Relaxed structures from a DFT study of these cases:
- MoOF4 adsorbed on a full inhibitor layer of acetylacetone (enol) (bound by Hacac → C5H7O2* + ½ H2; 2.7 per nm²) on bare W(110)
- the reaction MoOF4 → MoOF3* + F* at a full inhibitor layer of acetylacetone (enol) (bound by Hacac → C5H7O2* + ½ H2; 2.7 per nm²) on bare W(110)
- the reaction [C5H7O2]* + MoOF4 → F* + [C5H7O2]MoOF3* at a full inhibitor layer of acetylacetone (enol) (bound by Hacac → C5H7O2* + ½ H2; 2.7 per nm²) on bare W(110)
- the reaction MoOF4 → MoF4* + O* at a full inhibitor layer of acetylacetone (enol) (bound by Hacac → C5H7O2* + ½ H2; 2.7 per nm²) on bare W(110)
- MoOF4 adsorbed on a full inhibitor layer of acetylacetone (enol) (bound by Hacac → C5H7O2* + ½ H2; 2.7 per nm²), less one molecule per cell, on bare W(110)
- the reaction MoOF4 → MoF4* + O* at a full inhibitor layer of acetylacetone (enol) (bound by Hacac → C5H7O2* + ½ H2; 2.7 per nm²), less one molecule per cell, on bare W(110)

They can include metastable forms and reference structures, such as a clean host or a free molecule. Learned potentials proposed many of the starting structures, and made any amorphous part.

A slab (C20F4H28MoO9W84), relaxed in r2SCAN+rVV10 with the first 42 atoms held:
146
Lattice="12.9382 0 0 -5.9863 11.47 0 0 0 27.5" pbc="T T F"
W 3.862 0.273 6
W 11.586 0.819 6
W 6.373 1.365 6
W 1.159 1.912 6
W 8.883 2.458 6
W 3.669 3.004 6
W -1.545 3.55 6
W 6.179 4.096 6
W 0.965 4.643 6
W 8.69 5.189 6
W 3.476 5.735 6
W -1.738 6.281 6
W 5.986 6.827 6
W 0.772 7.374 6
W 8.497 7.92 6
W 3.283 8.466 6
W -1.931 9.012 6
W 5.793 9.558 6
W 0.579 10.104 6
W -4.635 10.651 6
W 3.09 11.197 6
W 0 0 8.235
W 7.724 0.546 8.235
W 2.51 1.092 8.235
W 10.235 1.639 8.235
W 5.021 2.185 8.235
W -0.193 2.731 8.235
W 7.531 3.277 8.235
W 2.317 3.823 8.235
W 10.042 4.37 8.235
W 4.828 4.916 8.235
W -0.386 5.462 8.235
W 7.338 6.008 8.235
W 2.124 6.554 8.235
W -3.09 7.101 8.235
W 4.635 7.647 8.235
W -0.579 8.193 8.235
W 7.145 8.739 8.235
W 1.931 9.285 8.235
W -3.283 9.832 8.235
W 4.441 10.378 8.235
W -0.772 10.924 8.235
W 11.597 0.846 10.445
W 8.857 2.476 10.438
W 6.153 4.072 10.449
W 0.77 7.369 10.424
W 3.27 8.461 10.448
W 5.778 9.56 10.438
W 3.099 11.193 10.449
W 3.844 0.27 10.494
W 6.362 1.347 10.509
W 1.152 1.907 10.503
W 3.646 2.997 10.492
W -1.537 3.551 10.498
W 0.945 4.634 10.459
W 8.684 5.188 10.459
W 3.471 5.72 10.499
W -1.736 6.283 10.502
W 5.985 6.836 10.463
W 8.518 7.927 10.465
W -1.93 9.003 10.499
W 0.582 10.117 10.522
W -4.642 10.636 10.461
W 7.316 5.909 12.53
W 4.438 10.266 12.512
W 10.216 1.633 12.611
W 2.126 6.582 12.587
W 7.874 0.536 12.679
W 2.513 1.009 12.673
W 5.016 2.139 12.747
W 7.535 3.251 12.652
W 2.243 3.8 12.743
W 10.035 4.287 12.674
W 4.892 4.932 12.665
W -0.409 5.456 12.653
W 4.662 7.597 12.701
W -0.474 8.183 12.679
W 7.064 8.708 12.698
W 1.938 9.328 12.672
W -3.302 9.837 12.709
W 6.979 11.373 12.738
W -0.14 2.756 12.804
W -3.083 6.977 12.786
W -0.753 10.932 12.794
O -1.66 9.44 13.885
O 11.856 1.231 14.005
O -4.126 8.483 14.048
O 4.173 3.722 14.148
O 7.73 1.994 14.28
O 4.694 6.342 14.343
O 1.666 10.858 14.396
O -3.522 11.189 14.378
C 5.629 0.866 14.647
C 10.551 1.393 14.638
C 6.379 2.148 14.609
C 2.462 5.379 14.556
C 3.333 6.579 14.605
C 10.334 2.909 14.715
C 7.574 8.639 14.745
C -4.88 11.261 14.741
C 2.914 3.981 14.772
F 9.735 6.051 14.813
Mo -1.541 7.291 14.806
F 0.287 8.099 14.805
C 7.221 10.059 14.75
C 0.324 11.015 14.773
O -0.273 3.322 14.923
F -0.468 5.682 14.903
H 1.553 5.531 15.13
H 4.778 0.896 15.325
H 9.417 3.093 15.267
H 6.311 10.212 15.323
C -1.418 3.394 15.422
H 4.338 10.915 15.482
H 6.571 4.06 15.588
H 7.483 6.683 15.592
H 3.708 8.428 15.632
H 1.179 1.722 15.654
C 10.225 0.495 15.776
C 6.279 3.033 15.827
C 3.177 7.487 15.798
C 0.944 0.699 15.922
C 7.333 7.723 15.893
H 9.173 0.643 16.022
H 2.128 7.711 15.979
C 0.021 10.4 16.122
H 3.117 2.39 16.2
H 5.28 3.047 16.246
C 2.809 3.435 16.158
H 6.297 7.83 16.215
F -2.499 8.203 16.186
H -1.023 10.102 16.206
H -0.069 0.674 16.314
H 0.653 9.539 16.312
H 1.777 3.508 16.501
H 6.969 2.639 16.583
H 1.627 0.363 16.711
H 10.831 0.674 16.672
H 3.599 6.998 16.685
H 8.011 7.946 16.723
C -1.571 3.866 16.83
H 3.437 4.018 16.842
H -2.326 4.656 16.864
H 0.224 11.153 16.893
H -0.624 4.236 17.22
H 11 3.05 17.459

A slab (C20F4H28MoO9W84), relaxed in r2SCAN+rVV10 with the first 42 atoms held:
146
Lattice="12.9382 0 0 -5.9863 11.47 0 0 0 27.5" pbc="T T F"
W 3.862 0.273 6
W 11.586 0.819 6
W 6.373 1.365 6
W 1.159 1.912 6
W 8.883 2.458 6
W 3.669 3.004 6
W -1.545 3.55 6
W 6.179 4.096 6
W 0.965 4.643 6
W 8.69 5.189 6
W 3.476 5.735 6
W -1.738 6.281 6
W 5.986 6.827 6
W 0.772 7.374 6
W 8.497 7.92 6
W 3.283 8.466 6
W -1.931 9.012 6
W 5.793 9.558 6
W 0.579 10.104 6
W -4.635 10.651 6
W 3.09 11.197 6
W 0 0 8.235
W 7.724 0.546 8.235
W 2.51 1.092 8.235
W 10.235 1.639 8.235
W 5.021 2.185 8.235
W -0.193 2.731 8.235
W 7.531 3.277 8.235
W 2.317 3.823 8.235
W 10.042 4.37 8.235
W 4.828 4.916 8.235
W -0.386 5.462 8.235
W 7.338 6.008 8.235
W 2.124 6.554 8.235
W -3.09 7.101 8.235
W 4.635 7.647 8.235
W -0.579 8.193 8.235
W 7.145 8.739 8.235
W 1.931 9.285 8.235
W -3.283 9.832 8.235
W 4.441 10.378 8.235
W -0.772 10.924 8.235
W 8.67 5.189 10.447
W 0.754 7.374 10.431
W -1.922 8.994 10.448
W 5.783 9.561 10.441
W 3.84 0.277 10.463
W 11.6 0.825 10.452
W 6.366 1.344 10.518
W 1.151 1.895 10.501
W 8.86 2.454 10.464
W 3.655 3.007 10.466
W -1.542 3.527 10.498
W 6.163 4.061 10.495
W 0.946 4.642 10.463
W 3.476 5.713 10.512
W -1.752 6.256 10.463
W 5.981 6.818 10.469
W 8.515 7.921 10.491
W 3.269 8.441 10.459
W 0.599 10.114 10.481
W -4.638 10.63 10.518
W 3.102 11.187 10.45
W 4.44 10.301 12.532
W 2.51 1.043 12.614
W 7.556 3.256 12.629
W -0.385 5.473 12.615
W 7.357 5.963 12.598
W 2.057 6.565 12.648
W -0.571 8.148 12.565
W -0.821 10.884 12.637
W 7.86 0.511 12.712
W 10.203 1.599 12.661
W -0.136 2.773 12.736
W 2.267 3.792 12.717
W 9.975 4.357 12.684
W 4.914 4.949 12.721
W -3.092 7.088 12.678
W 4.671 7.621 12.674
W 7.046 8.686 12.656
W 1.897 9.275 12.671
W -3.172 9.79 12.725
W 4.965 2.097 12.823
W 6.897 11.38 12.839
O 11.969 1.488 14.134
O 4.104 3.719 14.145
O 7.45 1.893 14.231
O -3.688 11.163 14.235
O -0.67 4.191 14.255
O 4.509 6.382 14.326
O -3.562 8.417 14.288
O 1.488 10.632 14.307
C 2.343 5.298 14.63
C 3.13 6.544 14.64
C 0.107 10.672 14.644
C 10.674 1.624 14.739
C 6.109 1.855 14.722
C -2.031 4.268 14.703
C 8.006 8.408 14.662
C 5.495 0.521 14.773
C 10.205 2.993 14.758
C 2.828 3.916 14.775
C -4.998 11.05 14.79
C 7.4 9.702 14.852
H 1.405 5.399 15.172
H 7.903 6.322 15.195
H -0.016 8.609 15.248
H 9.248 3.063 15.267
H 4.582 0.495 15.362
H 6.486 9.645 15.433
H 4.632 11.107 15.514
H -1.819 6.212 15.605
C 7.646 7.305 15.617
H 3.379 8.45 15.602
C -0.297 9.604 15.62
H 6.205 3.747 15.749
H -1.383 9.603 15.739
C 10.324 0.65 15.812
H 0.776 1.49 15.757
H 6.575 7.31 15.82
C 2.957 7.464 15.817
H 9.241 0.647 15.943
C -2.162 5.208 15.868
C 0.822 0.435 16.01
H 2.926 2.17 16.02
C 6.036 2.69 15.97
C 2.658 3.224 16.081
H 1.9 7.59 16.054
H 9.735 5.277 16.183
H 1.616 3.3 16.391
H 12.846 0.166 16.535
H 5.078 2.578 16.469
H 8.201 7.426 16.555
H 0.202 9.751 16.586
H 1.663 0.257 16.684
H 6.809 2.343 16.665
H -1.572 4.849 16.719
H 3.462 7.049 16.697
H 10.793 0.894 16.772
H 3.27 3.703 16.853
F -3.431 9.488 17.151
F 3.845 0.15 17.637
F -1.548 8.133 18.199
Mo -2.111 9.905 18.439
F -0.321 10.294 18.843
O -2.925 9.999 19.878

A slab (C20F4H28MoO9W84), relaxed in r2SCAN+rVV10 with the first 42 atoms held:
146
Lattice="12.9382 0 0 -5.9863 11.47 0 0 0 27.5" pbc="T T F"
W 3.862 0.273 6
W 11.586 0.819 6
W 6.373 1.365 6
W 1.159 1.912 6
W 8.883 2.458 6
W 3.669 3.004 6
W -1.545 3.55 6
W 6.179 4.096 6
W 0.965 4.643 6
W 8.69 5.189 6
W 3.476 5.735 6
W -1.738 6.281 6
W 5.986 6.827 6
W 0.772 7.374 6
W 8.497 7.92 6
W 3.283 8.466 6
W -1.931 9.012 6
W 5.793 9.558 6
W 0.579 10.104 6
W -4.635 10.651 6
W 3.09 11.197 6
W 0 0 8.235
W 7.724 0.546 8.235
W 2.51 1.092 8.235
W 10.235 1.639 8.235
W 5.021 2.185 8.235
W -0.193 2.731 8.235
W 7.531 3.277 8.235
W 2.317 3.823 8.235
W 10.042 4.37 8.235
W 4.828 4.916 8.235
W -0.386 5.462 8.235
W 7.338 6.008 8.235
W 2.124 6.554 8.235
W -3.09 7.101 8.235
W 4.635 7.647 8.235
W -0.579 8.193 8.235
W 7.145 8.739 8.235
W 1.931 9.285 8.235
W -3.283 9.832 8.235
W 4.441 10.378 8.235
W -0.772 10.924 8.235
W 8.669 5.189 10.447
W 0.754 7.374 10.432
W -1.921 8.994 10.449
W 5.783 9.56 10.442
W 3.841 0.276 10.465
W 11.599 0.825 10.451
W 6.366 1.344 10.519
W 1.153 1.895 10.499
W 8.86 2.454 10.463
W 3.656 3.007 10.467
W -1.543 3.527 10.497
W 6.162 4.061 10.493
W 0.946 4.642 10.463
W 3.476 5.713 10.512
W -1.752 6.256 10.463
W 5.981 6.818 10.468
W 8.515 7.921 10.492
W 3.268 8.441 10.459
W 0.598 10.113 10.484
W -4.638 10.629 10.518
W 3.101 11.186 10.451
W 4.439 10.299 12.533
W 2.514 1.042 12.613
W 7.554 3.256 12.63
W -0.385 5.472 12.617
W 7.357 5.963 12.595
W 2.057 6.565 12.648
W -0.571 8.147 12.568
W -0.819 10.881 12.646
W 7.86 0.513 12.71
W 10.204 1.597 12.659
W -0.136 2.775 12.731
W 2.267 3.791 12.719
W 9.973 4.355 12.682
W 4.914 4.948 12.719
W -3.094 7.085 12.679
W 4.671 7.62 12.674
W 7.044 8.687 12.66
W 1.897 9.274 12.673
W -3.167 9.79 12.725
W 4.966 2.098 12.822
W 6.896 11.381 12.828
O 11.968 1.487 14.123
O 4.104 3.719 14.144
O 7.46 1.895 14.232
O -3.67 11.167 14.233
O -0.671 4.191 14.257
O 4.517 6.378 14.326
O -3.576 8.418 14.278
O 1.485 10.637 14.299
C 2.346 5.302 14.629
C 3.139 6.545 14.638
C 10.677 1.618 14.736
C 6.117 1.864 14.718
C -2.033 4.263 14.7
C 7.996 8.424 14.67
C 0.108 10.679 14.663
C 5.501 0.53 14.778
C 10.205 2.987 14.754
C 2.829 3.92 14.776
C -4.989 11.069 14.77
C 7.402 9.723 14.853
H 1.409 5.406 15.174
H 7.887 6.342 15.209
H 9.247 3.055 15.262
H -0.009 8.632 15.301
H 4.59 0.505 15.373
H 6.493 9.676 15.444
H 4.653 11.102 15.512
H -1.827 6.205 15.599
C 7.629 7.327 15.628
H 3.401 8.449 15.6
H 0.679 1.517 15.723
H 6.21 3.764 15.735
C -0.276 9.632 15.668
C 10.352 0.644 15.817
H 6.557 7.335 15.823
C 2.968 7.468 15.813
C -2.173 5.202 15.864
H -1.348 9.652 15.859
C 0.844 0.473 15.981
H 9.272 0.641 15.973
H 2.955 2.184 16.026
C 6.045 2.707 15.962
H 1.911 7.606 16.041
C 2.667 3.233 16.086
H 9.722 5.272 16.17
H 1.624 3.29 16.398
H 1.782 0.44 16.542
H 5.091 2.596 16.467
H 0.035 0.133 16.623
H 8.174 7.453 16.57
H 0.249 9.802 16.617
H 6.825 2.369 16.655
H -1.589 4.84 16.72
H 3.464 7.05 16.697
H 10.845 0.887 16.765
H 3.271 3.722 16.858
F -3.246 9.334 17.095
F 3.819 0.085 17.69
F 7.679 9.891 18.525
Mo -3.485 10.504 18.556
F 1.798 0.669 19.138
O -2.748 9.795 19.86

A slab (C20F4H28MoO9W84), relaxed in r2SCAN+rVV10 with the first 42 atoms held:
146
Lattice="12.9382 0 0 -5.9863 11.47 0 0 0 27.5" pbc="T T F"
W 3.862 0.273 6
W 11.586 0.819 6
W 6.373 1.365 6
W 1.159 1.912 6
W 8.883 2.458 6
W 3.669 3.004 6
W -1.545 3.55 6
W 6.179 4.096 6
W 0.965 4.643 6
W 8.69 5.189 6
W 3.476 5.735 6
W -1.738 6.281 6
W 5.986 6.827 6
W 0.772 7.374 6
W 8.497 7.92 6
W 3.283 8.466 6
W -1.931 9.012 6
W 5.793 9.558 6
W 0.579 10.104 6
W -4.635 10.651 6
W 3.09 11.197 6
W 0 0 8.235
W 7.724 0.546 8.235
W 2.51 1.092 8.235
W 10.235 1.639 8.235
W 5.021 2.185 8.235
W -0.193 2.731 8.235
W 7.531 3.277 8.235
W 2.317 3.823 8.235
W 10.042 4.37 8.235
W 4.828 4.916 8.235
W -0.386 5.462 8.235
W 7.338 6.008 8.235
W 2.124 6.554 8.235
W -3.09 7.101 8.235
W 4.635 7.647 8.235
W -0.579 8.193 8.235
W 7.145 8.739 8.235
W 1.931 9.285 8.235
W -3.283 9.832 8.235
W 4.441 10.378 8.235
W -0.772 10.924 8.235
W 8.669 5.189 10.447
W 0.754 7.374 10.431
W -1.922 8.994 10.448
W 5.783 9.561 10.441
W 3.84 0.277 10.463
W 11.6 0.825 10.452
W 6.365 1.344 10.518
W 1.152 1.895 10.5
W 8.861 2.454 10.464
W 3.656 3.007 10.466
W -1.542 3.527 10.498
W 6.163 4.061 10.495
W 0.946 4.642 10.464
W 3.476 5.713 10.512
W -1.752 6.256 10.463
W 5.981 6.818 10.468
W 8.515 7.92 10.491
W 3.269 8.441 10.459
W 0.599 10.114 10.482
W -4.638 10.63 10.518
W 3.102 11.187 10.45
W 4.44 10.301 12.532
W 2.51 1.044 12.614
W 7.555 3.256 12.629
W -0.385 5.473 12.616
W 7.357 5.962 12.598
W 2.057 6.565 12.649
W -0.571 8.148 12.565
W -0.821 10.884 12.638
W 7.86 0.511 12.712
W 10.203 1.599 12.661
W -0.136 2.773 12.736
W 2.267 3.792 12.718
W 9.975 4.358 12.683
W 4.914 4.949 12.721
W -3.092 7.088 12.678
W 4.671 7.621 12.674
W 7.045 8.686 12.656
W 1.897 9.275 12.672
W -3.171 9.791 12.727
W 4.965 2.098 12.823
W 6.898 11.379 12.839
O 11.967 1.487 14.133
O 4.105 3.719 14.146
O 7.452 1.892 14.231
O -3.687 11.164 14.235
O -0.67 4.191 14.255
O 4.509 6.381 14.326
O -3.565 8.418 14.285
O 1.488 10.633 14.307
C 2.343 5.298 14.63
C 3.13 6.544 14.64
C 0.107 10.674 14.645
C 10.674 1.624 14.739
C 6.11 1.857 14.721
C -2.031 4.268 14.702
C 8.004 8.411 14.661
C 5.496 0.522 14.772
C 10.205 2.994 14.757
C 2.828 3.916 14.775
C -4.997 11.053 14.789
C 7.4 9.706 14.851
H 1.405 5.399 15.173
H 7.901 6.324 15.196
H 9.247 3.064 15.266
H -0.011 8.613 15.258
H 4.582 0.498 15.362
H 6.486 9.649 15.432
H 4.631 11.107 15.515
H -1.817 6.211 15.603
C 7.645 7.308 15.618
H 3.379 8.45 15.603
C -0.297 9.608 15.624
H 6.21 3.748 15.749
H -1.384 9.604 15.739
C 10.324 0.65 15.813
H 0.776 1.494 15.755
H 6.574 7.314 15.821
C 2.957 7.464 15.817
H 9.241 0.648 15.944
C -2.162 5.208 15.867
C 0.823 0.439 16.009
H 2.928 2.171 16.022
C 6.038 2.691 15.969
C 2.66 3.225 16.082
H 1.901 7.589 16.056
H 9.735 5.279 16.181
H 1.618 3.301 16.392
H -0.09 0.17 16.535
H 5.079 2.582 16.466
H 8.201 7.43 16.555
H 0.198 9.762 16.591
H 1.665 0.263 16.682
H 6.809 2.343 16.665
H -1.573 4.849 16.72
H 3.464 7.049 16.697
H 10.793 0.895 16.772
H 3.271 3.705 16.854
F -3.424 9.496 17.12
F 3.856 0.147 17.645
F -1.572 8.121 18.195
Mo -2.125 9.896 18.435
F -0.34 10.268 18.871
O -2.965 9.988 19.859

A slab (C20F4H28MoO9W84, net moment 0.7 μB), relaxed in r2SCAN+rVV10 with the first 42 atoms held:
146
Lattice="12.9382 0 0 -5.9863 11.47 0 0 0 27.5" pbc="T T F"
W 3.862 0.273 6
W 11.586 0.819 6
W 6.373 1.365 6
W 1.159 1.912 6
W 8.883 2.458 6
W 3.669 3.004 6
W -1.545 3.55 6
W 6.179 4.096 6
W 0.965 4.643 6
W 8.69 5.189 6
W 3.476 5.735 6
W -1.738 6.281 6
W 5.986 6.827 6
W 0.772 7.374 6
W 8.497 7.92 6
W 3.283 8.466 6
W -1.931 9.012 6
W 5.793 9.558 6
W 0.579 10.104 6
W -4.635 10.651 6
W 3.09 11.197 6
W 0 0 8.235
W 7.724 0.546 8.235
W 2.51 1.092 8.235
W 10.235 1.639 8.235
W 5.021 2.185 8.235
W -0.193 2.731 8.235
W 7.531 3.277 8.235
W 2.317 3.823 8.235
W 10.042 4.37 8.235
W 4.828 4.916 8.235
W -0.386 5.462 8.235
W 7.338 6.008 8.235
W 2.124 6.554 8.235
W -3.09 7.101 8.235
W 4.635 7.647 8.235
W -0.579 8.193 8.235
W 7.145 8.739 8.235
W 1.931 9.285 8.235
W -3.283 9.832 8.235
W 4.441 10.378 8.235
W -0.772 10.924 8.235
W 8.669 5.188 10.448
W 0.754 7.374 10.431
W -1.922 8.994 10.447
W 5.783 9.561 10.441
W 3.84 0.277 10.463
W 11.601 0.825 10.453
W 6.365 1.344 10.519
W 1.151 1.895 10.5
W 8.861 2.454 10.464
W 3.656 3.007 10.466
W -1.542 3.526 10.499
W 6.163 4.061 10.495
W 0.946 4.642 10.463
W 3.476 5.713 10.512
W -1.752 6.255 10.463
W 5.981 6.817 10.469
W 8.514 7.92 10.492
W 3.269 8.44 10.459
W 0.598 10.113 10.482
W -4.638 10.629 10.518
W 3.102 11.187 10.45
W 4.44 10.301 12.532
W 2.508 1.048 12.611
W 7.554 3.256 12.629
W -0.385 5.474 12.614
W 7.357 5.961 12.6
W 2.056 6.563 12.65
W -0.571 8.147 12.567
W -0.826 10.882 12.636
W 7.86 0.511 12.713
W 10.202 1.598 12.662
W -0.136 2.772 12.737
W 2.267 3.795 12.718
W 9.974 4.356 12.685
W 4.914 4.948 12.723
W -3.092 7.086 12.677
W 4.67 7.621 12.675
W 7.042 8.682 12.657
W 1.899 9.274 12.671
W -3.171 9.794 12.729
W 4.962 2.096 12.827
W 6.896 11.378 12.843
O 11.962 1.488 14.132
O 4.1 3.717 14.144
O 7.437 1.89 14.226
O -0.683 4.19 14.247
O -3.715 11.163 14.222
O 4.505 6.379 14.324
O -3.574 8.416 14.276
O 1.486 10.629 14.301
C 2.34 5.297 14.633
C 3.127 6.542 14.643
C 0.105 10.664 14.644
C 10.669 1.622 14.741
C 6.098 1.844 14.728
C -2.041 4.266 14.706
C 7.998 8.404 14.664
C 5.491 0.508 14.779
C 10.198 2.99 14.762
C 2.824 3.914 14.777
C -5.014 11.043 14.8
C 7.392 9.696 14.863
H 1.402 5.398 15.176
H 7.904 6.316 15.193
H -0.014 8.593 15.221
H 9.241 3.059 15.272
H 4.58 0.478 15.371
H 6.479 9.634 15.445
H 4.629 11.104 15.513
H -1.824 6.21 15.608
C 7.65 7.298 15.62
H 3.38 8.448 15.605
C -0.299 9.583 15.605
H -1.385 9.578 15.726
C 10.321 0.645 15.813
H 0.759 1.487 15.756
H 6.187 3.734 15.762
H 6.581 7.301 15.834
C 2.956 7.462 15.82
H 9.239 0.642 15.947
C -2.166 5.205 15.871
C 0.813 0.434 16.016
H 2.923 2.166 16.022
C 6.027 2.674 15.979
C 2.655 3.22 16.082
H 1.901 7.59 16.059
H 9.733 5.275 16.192
H 1.614 3.297 16.393
H 5.074 2.55 16.483
H 12.844 0.162 16.551
H 8.215 7.422 16.55
H 0.195 9.719 16.575
H 1.661 0.262 16.681
H 6.806 2.33 16.669
H -1.572 4.847 16.721
H 3.462 7.047 16.699
H 10.791 0.889 16.772
H 3.268 3.699 16.854
F -3.448 9.501 17.076
F 3.817 0.186 17.542
F -1.574 8.167 18.177
Mo -2.15 9.949 18.4
F -0.346 10.348 18.778
O -2.978 10.07 19.831

A slab (C20F4H28MoO9W84), relaxed in r2SCAN+rVV10 with the first 42 atoms held:
146
Lattice="12.9382 0 0 -5.9863 11.47 0 0 0 27.5" pbc="T T F"
W 3.862 0.273 6
W 11.586 0.819 6
W 6.373 1.365 6
W 1.159 1.912 6
W 8.883 2.458 6
W 3.669 3.004 6
W -1.545 3.55 6
W 6.179 4.096 6
W 0.965 4.643 6
W 8.69 5.189 6
W 3.476 5.735 6
W -1.738 6.281 6
W 5.986 6.827 6
W 0.772 7.374 6
W 8.497 7.92 6
W 3.283 8.466 6
W -1.931 9.012 6
W 5.793 9.558 6
W 0.579 10.104 6
W -4.635 10.651 6
W 3.09 11.197 6
W 0 0 8.235
W 7.724 0.546 8.235
W 2.51 1.092 8.235
W 10.235 1.639 8.235
W 5.021 2.185 8.235
W -0.193 2.731 8.235
W 7.531 3.277 8.235
W 2.317 3.823 8.235
W 10.042 4.37 8.235
W 4.828 4.916 8.235
W -0.386 5.462 8.235
W 7.338 6.008 8.235
W 2.124 6.554 8.235
W -3.09 7.101 8.235
W 4.635 7.647 8.235
W -0.579 8.193 8.235
W 7.145 8.739 8.235
W 1.931 9.285 8.235
W -3.283 9.832 8.235
W 4.441 10.378 8.235
W -0.772 10.924 8.235
W 8.476 7.939 10.402
W 5.766 9.565 10.44
W -4.635 10.632 10.443
W 3.85 0.265 10.492
W 11.598 0.842 10.486
W 6.38 1.368 10.492
W 1.151 1.888 10.519
W 8.878 2.485 10.461
W 3.65 3.005 10.483
W -1.531 3.546 10.508
W 6.154 4.081 10.463
W 0.949 4.626 10.468
W 8.687 5.182 10.461
W 3.462 5.719 10.503
W -1.727 6.269 10.456
W 5.968 6.825 10.457
W 0.751 7.363 10.457
W 3.256 8.462 10.464
W -1.917 9.009 10.464
W 0.59 10.105 10.518
W 3.109 11.206 10.464
W -3.176 7.09 12.53
W 4.449 10.271 12.532
W 2.522 1.023 12.632
W 7.548 3.284 12.638
W 7.313 5.95 12.582
W 2.094 6.589 12.628
W 7.104 8.659 12.607
W 7.874 0.568 12.666
W 10.224 1.722 12.692
W 2.236 3.785 12.721
W 10.005 4.421 12.749
W 4.878 4.954 12.67
W -0.397 5.422 12.686
W 4.64 7.607 12.694
W 1.891 9.312 12.681
W -3.232 9.741 12.694
W -0.692 11.005 12.733
W 5.02 2.162 12.757
W -0.162 2.683 12.829
W -0.548 8.156 12.77
W 7.051 11.253 12.767
O -1.601 9.618 13.781
O 11.926 0.998 13.96
O 4.169 3.718 14.14
O 7.72 2.019 14.268
O -3.624 11.116 14.283
O 4.618 6.383 14.361
O -3.508 8.225 14.353
O 1.677 10.849 14.357
C 10.675 0.914 14.626
C 6.371 2.149 14.626
C 2.433 5.318 14.599
C 3.243 6.552 14.625
C 8.032 8.268 14.638
C 5.659 0.854 14.684
Mo -2.004 6.54 14.669
C 0.34 11.01 14.747
C 2.902 3.931 14.755
H 4.525 10.219 14.823
C -4.932 10.931 14.797
F 9.859 4.804 14.867
F -0.393 5.405 14.87
F -0.517 7.847 14.915
C 7.482 9.574 14.881
O -0.3 3.07 14.962
H 7.709 6.134 14.956
C 10.404 2.267 15.065
H 1.514 5.439 15.161
H 4.798 0.864 15.349
H 6.555 9.53 15.442
C 4.397 11.156 15.41
C 7.554 7.106 15.469
H 9.479 2.405 15.608
C -1.382 2.966 15.591
H 6.575 4.058 15.603
H 3.457 8.441 15.634
H 6.492 7.194 15.687
H 3.351 11.184 15.709
H 0.985 1.372 15.756
C 6.268 3.037 15.84
C 3.006 7.461 15.802
C 0.868 0.325 16.011
H 3.021 2.192 15.992
H 1.936 7.595 15.959
H 0.559 9.308 16.038
C 0.032 10.255 16.011
C 2.724 3.239 16.062
H -1.032 10.058 16.12
H 5.262 3.061 16.244
H 1.674 3.284 16.348
H 5.031 11.051 16.296
H 8.138 7.033 16.394
H 12.827 0.19 16.464
H 6.942 2.64 16.607
F -2.43 6.729 16.571
H 3.443 7.024 16.709
H 1.621 0.051 16.76
H 3.313 3.727 16.848
H 0.368 10.867 16.857
C -1.44 3.508 16.983
H 10.603 4.118 17.108
H -0.561 4.114 17.195
H 11.439 2.679 17.695
